Relaxed structures: Fm-3m VN(100) on Fm-3m Cu(100)

10 cells of VN(100) on 13 of Cu(100), with [021] along [015]; the film is strained by −0.7% and −0.7% in the plane and +0.6% along its normal. The learned potential PET-MAD placed the film on the substrate, for up to three pairs of terminations. DFT then relaxed up to 6 Å on each side of the interface, with the rest of the substrate held and the rest of the film rigid, and the same atoms of each slab alone.

The interface (91 Cu, 60 N and 60 V atoms), relaxed in r2SCAN+rVV10:
211
Lattice="-7.5718 -5.0479 0 5.0479 -7.5718 0 0 0 38.4" pbc="T T F"
Cu -2.524 -10.097 7.621
Cu 0 -10.097 7.621
Cu -5.048 -7.573 7.621
Cu -2.524 -7.573 7.621
Cu 0 -7.573 7.621
Cu 2.524 -7.573 7.621
Cu -5.048 -5.049 7.621
Cu -2.524 -5.049 7.621
Cu 0 -5.049 7.621
Cu 2.524 -5.049 7.621
Cu -2.524 -2.525 7.621
Cu 0 -2.525 7.621
Cu 0 -0.001 7.621
Cu -1.263 -11.359 9.339
Cu -3.787 -8.835 9.339
Cu -1.263 -8.835 9.339
Cu 1.261 -8.835 9.339
Cu -6.31 -6.311 9.339
Cu -3.787 -6.311 9.339
Cu -1.263 -6.311 9.339
Cu 1.261 -6.311 9.339
Cu 3.785 -6.311 9.339
Cu -3.787 -3.787 9.339
Cu -1.263 -3.787 9.339
Cu 1.261 -3.787 9.339
Cu -1.263 -1.263 9.339
Cu -2.523 -10.095 11.117
Cu 0.001 -10.095 11.117
Cu -5.047 -7.571 11.117
Cu -2.523 -7.571 11.117
Cu 0.001 -7.571 11.117
Cu 2.525 -7.571 11.117
Cu -7.571 -5.047 11.117
Cu -5.047 -5.047 11.117
Cu -2.523 -5.047 11.117
Cu 0.001 -5.047 11.117
Cu 2.525 -5.047 11.117
Cu -2.523 -2.523 11.117
Cu 0.001 -2.523 11.117
Cu -1.262 -11.358 12.871
Cu -3.786 -8.834 12.871
Cu -1.262 -8.834 12.871
Cu 1.262 -8.834 12.871
Cu -6.31 -6.31 12.871
Cu -3.786 -6.31 12.871
Cu -1.262 -6.31 12.871
Cu 1.262 -6.31 12.871
Cu 3.786 -6.31 12.871
Cu -3.786 -3.786 12.871
Cu -1.262 -3.786 12.871
Cu 1.262 -3.786 12.871
Cu -1.262 -1.262 12.871
Cu -2.521 -10.078 14.645
Cu 0.004 -10.09 14.649
Cu -5.043 -7.565 14.624
Cu -0.004 -5.054 14.649
Cu 2.521 -5.066 14.645
Cu -0.005 -0.007 14.624
Cu -2.502 -7.57 14.654
Cu 0 -7.572 14.661
Cu 2.502 -7.574 14.654
Cu -5.027 -5.034 14.657
Cu -2.528 -5.048 14.653
Cu -2.52 -2.524 14.653
Cu -0.021 -2.538 14.656
Cu -1.286 -11.355 16.392
Cu -3.809 -8.812 16.396
Cu -1.226 -8.829 16.435
Cu -6.31 -6.31 16.366
Cu -3.757 -6.336 16.414
Cu 1.227 -6.317 16.435
Cu 3.809 -6.333 16.397
Cu -1.287 -3.84 16.446
Cu 1.285 -3.788 16.39
Cu -3.761 -3.732 16.447
Cu -1.29 -1.236 16.415
Cu 1.255 -8.855 16.479
Cu -1.255 -6.289 16.478
Cu -5.053 -5.05 17.989
Cu 0.005 -2.523 17.989
Cu -2.547 -10.093 18.087
Cu 2.546 -5.051 18.084
Cu -2.513 -7.617 18.151
Cu 0 -7.572 18.242
Cu 2.514 -7.528 18.154
Cu -0.052 -10.148 18.29
Cu -5.08 -7.527 18.302
Cu -7.538 -5.095 18.304
Cu -2.587 -5.081 18.273
Cu 0.053 -4.997 18.287
Cu -2.46 -2.493 18.271
N -0.633 -10.709 20.338
N -2.914 -8.913 20.343
N -5.207 -7.219 20.32
N 2.926 -6.239 20.347
N -3.344 -4.941 20.283
N 0.645 -4.444 20.337
N -1.693 -2.64 20.285
N 0.169 -0.363 20.322
V -2.726 -10.966 20.56
V -1.005 -8.752 20.57
N 1.123 -8.471 20.563
V 3.258 -8.31 20.563
V -3.248 -6.844 20.563
N -1.111 -6.682 20.562
V 1.015 -6.398 20.57
V -5.369 -5.169 20.564
V -1.342 -4.536 20.592
V 2.741 -4.185 20.558
V -3.696 -3.046 20.591
V 0.333 -2.416 20.564
V -0.605 -10.708 22.44
V -2.858 -8.981 22.419
V -5.146 -7.179 22.424
V 2.868 -6.175 22.421
V -3.42 -4.937 22.421
V 0.615 -4.447 22.439
V -1.617 -2.645 22.421
V 0.109 -0.404 22.424
N -2.647 -10.995 22.516
V 1.191 -8.369 22.499
N 3.168 -8.193 22.548
N -3.157 -6.96 22.548
V -1.181 -6.786 22.5
N -5.445 -5.167 22.529
N -1.405 -4.684 22.543
N 2.658 -4.158 22.514
N -3.632 -2.897 22.542
N 0.408 -2.414 22.528
N -0.846 -8.739 22.559
N 0.857 -6.414 22.559
N -2.936 -9.032 24.54
N -5.124 -7.185 24.549
N 2.951 -6.123 24.542
N -3.422 -5.01 24.538
N -1.614 -2.569 24.538
N 0.086 -0.397 24.549
V -2.548 -11.034 24.645
N -0.583 -10.721 24.563
N 1.073 -8.531 24.59
N -1.064 -6.62 24.59
N 0.599 -4.43 24.563
V 2.569 -4.124 24.644
V -0.988 -8.623 24.654
V 3.015 -8.094 24.654
V -3.008 -7.057 24.655
V 1 -6.527 24.654
V -5.472 -5.185 24.65
V -1.465 -4.558 24.65
V -3.566 -3.021 24.652
V 0.433 -2.392 24.65
N -2.648 -10.983 26.619
V -0.629 -10.731 26.619
V -2.9 -8.964 26.619
N -0.881 -8.712 26.619
V 1.138 -8.459 26.619
N 3.157 -8.207 26.619
V -5.172 -7.197 26.619
N -3.153 -6.945 26.619
V -1.133 -6.693 26.619
N 0.886 -6.44 26.619
V 2.905 -6.188 26.619
N -5.424 -5.178 26.619
V -3.405 -4.926 26.619
N -1.386 -4.673 26.619
V 0.633 -4.421 26.619
N 2.652 -4.169 26.619
N -3.657 -2.907 26.619
V -1.638 -2.654 26.619
N 0.381 -2.402 26.619
V 0.129 -0.383 26.619
N -0.622 -10.734 28.657
N -2.893 -8.967 28.657
N 1.145 -8.463 28.657
N -5.165 -7.201 28.657
N -1.127 -6.696 28.657
N 2.912 -6.191 28.657
N -3.398 -4.929 28.657
N 0.64 -4.424 28.657
N -1.631 -2.658 28.657
N 0.135 -0.386 28.657
V -2.642 -10.986 28.778
V -0.875 -8.715 28.778
V 3.163 -8.21 28.778
V -3.146 -6.948 28.778
V 0.892 -6.443 28.778
V -5.418 -5.181 28.778
V -1.38 -4.677 28.778
V 2.659 -4.172 28.778
V -3.651 -2.91 28.778
V 0.387 -2.405 28.778
V -0.633 -10.731 30.582
V -2.905 -8.964 30.582
V 1.133 -8.459 30.582
V -5.177 -7.197 30.582
V -1.138 -6.692 30.582
V 2.9 -6.187 30.582
V -3.41 -4.925 30.582
V 0.628 -4.421 30.582
V -1.643 -2.654 30.582
V 0.124 -0.382 30.582
N -2.648 -10.982 30.838
N -0.881 -8.711 30.838
N 3.157 -8.206 30.838
N -3.153 -6.944 30.838
N 0.885 -6.439 30.838
N -5.424 -5.178 30.838
N -1.386 -4.673 30.838
N 2.652 -4.168 30.838
N -3.658 -2.906 30.838
N 0.381 -2.401 30.838

The strained slab of Fm-3m VN(100) alone (60 N and 60 V atoms), relaxed in r2SCAN+rVV10:
120
Lattice="-7.5718 -5.0479 0 5.0479 -7.5718 0 0 0 24" pbc="T T F"
N -0.606 -10.88 6.73
N -2.882 -9.116 6.749
N 2.932 -6.341 6.745
N -3.377 -5.093 6.733
N 0.653 -4.58 6.73
N -1.624 -2.795 6.738
N 1.16 -8.615 6.767
N -5.157 -7.344 6.757
N -1.11 -6.846 6.766
N 0.157 -0.545 6.757
V -2.62 -11.129 7.019
V -0.864 -8.889 7.02
V 3.178 -8.357 7.018
V -3.131 -7.093 7.017
V 0.915 -6.568 7.02
V -5.4 -5.308 7.015
V -1.367 -4.806 7.017
V 2.669 -4.33 7.019
V -3.635 -3.086 7.016
V 0.399 -2.579 7.014
N -2.676 -11.143 8.939
V -0.675 -10.888 8.857
V -2.805 -9.105 8.863
N -0.806 -8.856 8.942
V 1.237 -8.592 8.865
N 3.231 -8.351 8.942
V -5.221 -7.357 8.861
N -3.184 -7.107 8.94
V -1.191 -6.863 8.863
N 0.852 -6.597 8.941
V 2.85 -6.358 8.861
N -5.357 -5.317 8.938
V -3.321 -5.075 8.855
N -1.321 -4.819 8.939
V 0.72 -4.568 8.857
N 2.722 -4.315 8.939
N -3.679 -3.065 8.936
V -1.678 -2.814 8.857
N 0.357 -2.566 8.937
V 0.221 -0.53 8.861
N -0.663 -10.839 10.956
N -2.821 -9.163 10.959
N 1.219 -8.656 10.963
N -5.209 -7.303 10.961
N -1.171 -6.802 10.963
N 2.869 -6.295 10.958
N -3.327 -5.124 10.956
N 0.711 -4.617 10.956
N -1.673 -2.762 10.958
N 0.21 -0.581 10.961
V -2.701 -11.235 11.065
V -0.78 -8.764 11.069
V 3.26 -8.256 11.073
V -3.209 -7.198 11.071
V 0.831 -6.689 11.067
V -5.323 -5.227 11.073
V -1.288 -4.726 11.068
V 2.753 -4.217 11.066
V -3.708 -3.156 11.066
V 0.328 -2.651 11.071
N -2.628 -11.133 13.03
V -0.609 -10.88 13.03
V -2.88 -9.113 13.03
N -0.861 -8.861 13.03
V 1.158 -8.609 13.03
N 3.177 -8.356 13.03
V -5.152 -7.347 13.03
N -3.133 -7.094 13.03
V -1.114 -6.842 13.03
N 0.905 -6.589 13.03
V 2.925 -6.337 13.03
N -5.404 -5.327 13.03
V -3.385 -5.075 13.03
N -1.366 -4.823 13.03
V 0.653 -4.57 13.03
N 2.672 -4.318 13.03
N -3.638 -3.056 13.03
V -1.618 -2.804 13.03
N 0.401 -2.551 13.03
V 0.148 -0.532 13.03
N -0.602 -10.883 15.068
N -2.874 -9.117 15.068
N 1.165 -8.612 15.068
N -5.145 -7.35 15.068
N -1.107 -6.845 15.068
N 2.931 -6.34 15.068
N -3.378 -5.078 15.068
N 0.66 -4.573 15.068
N -1.612 -2.807 15.068
N 0.155 -0.535 15.068
V -2.622 -11.136 15.189
V -0.855 -8.864 15.189
V 3.183 -8.359 15.189
V -3.127 -7.097 15.189
V 0.912 -6.593 15.189
V -5.398 -5.331 15.189
V -1.36 -4.826 15.189
V 2.678 -4.321 15.189
V -3.632 -3.059 15.189
V 0.407 -2.554 15.189
V -0.614 -10.88 16.993
V -2.885 -9.113 16.993
V 1.153 -8.608 16.993
V -5.157 -7.346 16.993
V -1.119 -6.841 16.993
V 2.92 -6.337 16.993
V -3.39 -5.075 16.993
V 0.648 -4.57 16.993
V -1.623 -2.803 16.993
V 0.143 -0.531 16.993
N -2.628 -11.132 17.249
N -0.862 -8.86 17.249
N 3.177 -8.355 17.249
N -3.133 -7.093 17.249
N 0.905 -6.589 17.249
N -5.405 -5.327 17.249
N -1.366 -4.822 17.249
N 2.672 -4.317 17.249
N -3.638 -3.055 17.249
N 0.4 -2.55 17.249
